Relaxed surfaces of Ni2RhP (Cmcm)

Miller indices refer to the conventional cell with roughly a = 3.5 Å, b = 8.1 Å, c = 6.7 Å. A slab's termination, or an adsorbate's site, needn't be the most stable one. Unless it was free, the lattice is the bulk crystal's, which may come from another functional.

A (112) slab (16 Ni, 8 P and 8 Rh atoms), relaxed in RPBE:
32
Lattice="4.4264 0 0 -1.6282 9.3586 0 0 0 22.578" pbc="T T F"
P 0.579 0.86 7.286
Ni 1.893 2.661 7.283
Ni -1.099 7.973 7.719
Rh 2.775 0.186 7.925
Rh 3.305 5.279 7.898
Ni 1.098 6.777 7.89
P 1.073 4.5 8.214
Ni -0.338 2.636 8.387
Ni 0.554 0.495 9.525
P 1.958 7.975 9.564
Rh 1.909 2.934 9.966
Ni 1.911 5.707 10.084
Ni -0.307 4.487 10.208
Rh -0.286 7.31 10.227
Ni 2.738 0.394 10.733
P -0.311 2.248 10.676
Ni 1.917 7.623 11.845
P 0.54 5.769 11.902
Rh 0.515 0.707 12.351
Ni 0.536 3.53 12.37
Ni 2.744 2.31 12.494
Rh 2.747 5.083 12.612
P 2.698 0.042 13.014
Ni -0.325 7.522 13.053
Ni 0.567 5.381 14.191
P 3.583 3.517 14.364
Ni 3.557 1.24 14.688
Rh 1.35 2.738 14.68
Rh 1.881 7.832 14.653
Ni 1.328 0.044 14.859
Ni 2.763 5.357 15.295
P -0.35 7.158 15.292

A (112) slab with C added as an adsorbate (1 C, 32 Ni, 16 P and 16 Rh atoms), relaxed in RPBE with the first 32 atoms held:
65
Lattice="8.8529 0 0 -1.6282 9.3586 0 0 0 22.578" pbc="T T F"
P 0.579 0.86 6.036
P 5.006 0.86 6.036
Ni 1.893 2.661 6.033
Ni 6.319 2.661 6.033
Ni -1.099 7.973 6.469
Ni 3.328 7.973 6.469
Rh 3.305 5.279 6.648
Rh 7.732 5.279 6.648
Ni 1.098 6.777 6.64
Ni 5.524 6.777 6.64
Rh 2.775 0.186 6.675
Rh 7.201 0.186 6.675
P 1.073 4.5 6.964
P 5.499 4.5 6.964
Ni -0.338 2.636 7.137
Ni 4.088 2.636 7.137
Ni 0.554 0.495 8.275
Ni 4.98 0.495 8.275
P 1.958 7.975 8.314
P 6.384 7.975 8.314
Rh 1.909 2.934 8.716
Rh 6.335 2.934 8.716
Ni 1.911 5.707 8.834
Ni 6.338 5.707 8.834
Ni -0.307 4.487 8.958
Ni 4.119 4.487 8.958
Rh -0.286 7.31 8.977
Rh 4.14 7.31 8.977
P -0.311 2.248 9.426
P 4.116 2.248 9.426
Ni 2.738 0.394 9.483
Ni 7.164 0.394 9.483
P 0.546 5.761 10.632
P 4.952 5.787 10.644
Ni 1.93 7.631 10.579
Ni 6.333 7.63 10.588
Rh 0.532 0.634 11.051
Rh 4.922 0.734 11.145
Ni 0.539 3.506 11.147
Ni 4.97 3.535 11.106
Ni 2.734 2.33 11.276
Ni 7.198 2.27 11.262
Rh 7.172 5.093 11.332
Rh 2.744 5.114 11.378
P 2.724 0.044 11.769
P 7.175 0.083 11.846
Ni -0.333 7.508 11.772
Ni 4.114 7.566 11.79
Ni 0.527 5.443 12.902
Ni 4.99 5.415 12.922
P 7.953 3.55 13.03
P 3.687 3.556 13.082
Rh 1.911 7.779 13.324
Rh 5.777 2.693 13.422
Rh 6.299 7.775 13.371
Ni 8.304 1.377 13.523
Ni 5.778 0.088 13.615
Ni 3.266 1.307 13.592
Ni -0.293 9.146 13.646
Rh 1.438 3.176 13.651
Ni 7.134 5.266 14.084
Ni 2.791 5.414 14.079
P -0.403 7.016 14.086
P 4.091 7.218 14.05
C 1.303 1.441 14.259

A (112) slab (32 Ni, 16 P and 16 Rh atoms), relaxed in RPBE with the first 32 atoms held:
64
Lattice="8.8529 0 0 -1.6282 9.3586 0 0 0 22.578" pbc="T T F"
P 0.579 0.86 6.036
P 5.006 0.86 6.036
Ni 1.893 2.661 6.033
Ni 6.319 2.661 6.033
Ni -1.099 7.973 6.469
Ni 3.328 7.973 6.469
Rh 3.305 5.279 6.648
Rh 7.732 5.279 6.648
Ni 1.098 6.777 6.64
Ni 5.524 6.777 6.64
Rh 2.775 0.186 6.675
Rh 7.201 0.186 6.675
P 1.073 4.5 6.964
P 5.499 4.5 6.964
Ni -0.338 2.636 7.137
Ni 4.088 2.636 7.137
Ni 0.554 0.495 8.275
Ni 4.98 0.495 8.275
P 1.958 7.975 8.314
P 6.384 7.975 8.314
Rh 1.909 2.934 8.716
Rh 6.335 2.934 8.716
Ni 1.911 5.707 8.834
Ni 6.338 5.707 8.834
Ni -0.307 4.487 8.958
Ni 4.119 4.487 8.958
Rh -0.286 7.31 8.977
Rh 4.14 7.31 8.977
P -0.311 2.248 9.426
P 4.116 2.248 9.426
Ni 2.738 0.394 9.483
Ni 7.164 0.394 9.483
Ni 1.917 7.623 10.597
Ni 6.344 7.623 10.597
P 0.54 5.769 10.651
P 4.967 5.769 10.651
Rh 0.513 0.704 11.1
Rh 4.94 0.703 11.1
Ni 0.537 3.529 11.12
Ni 4.964 3.529 11.12
Ni 2.744 2.309 11.244
Ni 7.17 2.309 11.244
Rh 2.748 5.082 11.361
Rh 7.175 5.082 11.361
P 2.695 0.041 11.765
P 7.122 0.041 11.765
Ni -0.326 7.521 11.803
Ni 4.1 7.521 11.802
Ni 0.566 5.381 12.94
Ni 4.993 5.381 12.939
P 3.586 3.516 13.112
P 8.01 3.516 13.111
Ni 3.556 1.238 13.438
Ni 7.983 1.239 13.439
Rh 1.352 2.741 13.434
Rh 5.778 2.739 13.434
Rh 1.877 7.834 13.411
Rh 6.304 7.835 13.412
Ni 1.325 0.045 13.608
Ni 5.75 0.044 13.608
Ni 2.76 5.352 14.043
Ni 7.186 5.353 14.044
P -0.354 7.154 14.039
P 4.072 7.154 14.038

A (112) slab with CH3 added as an adsorbate (1 C, 3 H, 32 Ni, 16 P and 16 Rh atoms), relaxed in RPBE with the first 32 atoms held:
68
Lattice="8.8529 0 0 -1.6282 9.3586 0 0 0 22.578" pbc="T T F"
P 0.579 0.86 6.036
P 5.006 0.86 6.036
Ni 1.893 2.661 6.033
Ni 6.319 2.661 6.033
Ni -1.099 7.973 6.469
Ni 3.328 7.973 6.469
Rh 3.305 5.279 6.648
Rh 7.732 5.279 6.648
Ni 1.098 6.777 6.64
Ni 5.524 6.777 6.64
Rh 2.775 0.186 6.675
Rh 7.201 0.186 6.675
P 1.073 4.5 6.964
P 5.499 4.5 6.964
Ni -0.338 2.636 7.137
Ni 4.088 2.636 7.137
Ni 0.554 0.495 8.275
Ni 4.98 0.495 8.275
P 1.958 7.975 8.314
P 6.384 7.975 8.314
Rh 1.909 2.934 8.716
Rh 6.335 2.934 8.716
Ni 1.911 5.707 8.834
Ni 6.338 5.707 8.834
Ni -0.307 4.487 8.958
Ni 4.119 4.487 8.958
Rh -0.286 7.31 8.977
Rh 4.14 7.31 8.977
P -0.311 2.248 9.426
P 4.116 2.248 9.426
Ni 2.738 0.394 9.483
Ni 7.164 0.394 9.483
P 0.536 5.773 10.647
P 4.967 5.774 10.648
Ni 1.918 7.633 10.593
Ni 6.34 7.626 10.596
Rh 0.516 0.703 11.097
Rh 4.945 0.706 11.094
Ni 0.547 3.528 11.112
Ni 4.968 3.525 11.126
Ni 7.17 2.316 11.249
Ni 2.756 2.292 11.264
Rh 2.749 5.1 11.344
Rh 7.174 5.079 11.358
P 7.126 0.047 11.77
P 2.712 0.053 11.791
Ni -0.33 7.526 11.79
Ni 4.105 7.545 11.816
Ni 0.559 5.377 12.93
Ni 4.993 5.384 12.926
P 3.585 3.528 13.062
P 8.018 3.511 13.096
Ni 8.002 1.24 13.425
Rh 1.353 2.754 13.431
Rh 1.865 7.779 13.372
Rh 6.302 7.822 13.396
Ni 3.576 1.259 13.513
Rh 5.791 2.784 13.516
Ni 1.332 0.035 13.602
Ni 5.748 0.033 13.685
Ni 2.757 5.325 14.042
Ni 7.182 5.342 14.041
P -0.368 7.147 14.027
P 4.068 7.126 14.037
C 5.006 1.346 15.188
H 3.952 1.331 15.545
H 5.448 2.29 15.592
H 5.533 0.527 15.715

A (112) slab with CH3 added as an adsorbate (1 C, 3 H, 32 Ni, 16 P and 16 Rh atoms), relaxed in RPBE with the first 32 atoms held:
68
Lattice="8.8529 0 0 -1.6282 9.3586 0 0 0 22.578" pbc="T T F"
P 0.579 0.86 6.036
P 5.006 0.86 6.036
Ni 1.893 2.661 6.033
Ni 6.319 2.661 6.033
Ni -1.099 7.973 6.469
Ni 3.328 7.973 6.469
Rh 3.305 5.279 6.648
Rh 7.732 5.279 6.648
Ni 1.098 6.777 6.64
Ni 5.524 6.777 6.64
Rh 2.775 0.186 6.675
Rh 7.201 0.186 6.675
P 1.073 4.5 6.964
P 5.499 4.5 6.964
Ni -0.338 2.636 7.137
Ni 4.088 2.636 7.137
Ni 0.554 0.495 8.275
Ni 4.98 0.495 8.275
P 1.958 7.975 8.314
P 6.384 7.975 8.314
Rh 1.909 2.934 8.716
Rh 6.335 2.934 8.716
Ni 1.911 5.707 8.834
Ni 6.338 5.707 8.834
Ni -0.307 4.487 8.958
Ni 4.119 4.487 8.958
Rh -0.286 7.31 8.977
Rh 4.14 7.31 8.977
P -0.311 2.248 9.426
P 4.116 2.248 9.426
Ni 2.738 0.394 9.483
Ni 7.164 0.394 9.483
P 0.537 5.774 10.648
P 4.968 5.779 10.643
Ni 1.919 7.629 10.59
Ni 6.351 7.625 10.594
Rh 0.515 0.691 11.096
Rh 4.919 0.726 11.148
Ni 0.541 3.519 11.143
Ni 4.965 3.535 11.104
Ni 7.171 2.309 11.232
Ni 2.738 2.313 11.268
Rh 2.752 5.093 11.348
Rh 7.175 5.083 11.347
P 2.696 0.043 11.771
P 7.127 0.048 11.764
Ni -0.322 7.537 11.807
Ni 4.109 7.536 11.791
Ni 0.57 5.386 12.923
Ni 5.005 5.397 12.923
P 3.614 3.542 13.06
P 8.015 3.513 13.092
Ni 7.988 1.254 13.425
Rh 5.781 2.75 13.42
Rh 1.9 7.798 13.368
Rh 6.317 7.839 13.395
Ni 3.527 1.248 13.511
Rh 1.359 2.827 13.53
Ni 5.763 0.045 13.614
Ni 1.356 0.041 13.679
Ni 7.188 5.337 14.037
Ni 2.775 5.351 14.036
P -0.357 7.137 14.026
P 4.089 7.159 14.031
C 2.193 1.346 15.171
H 1.731 2.313 15.521
H 3.216 1.344 15.606
H 1.634 0.539 15.691
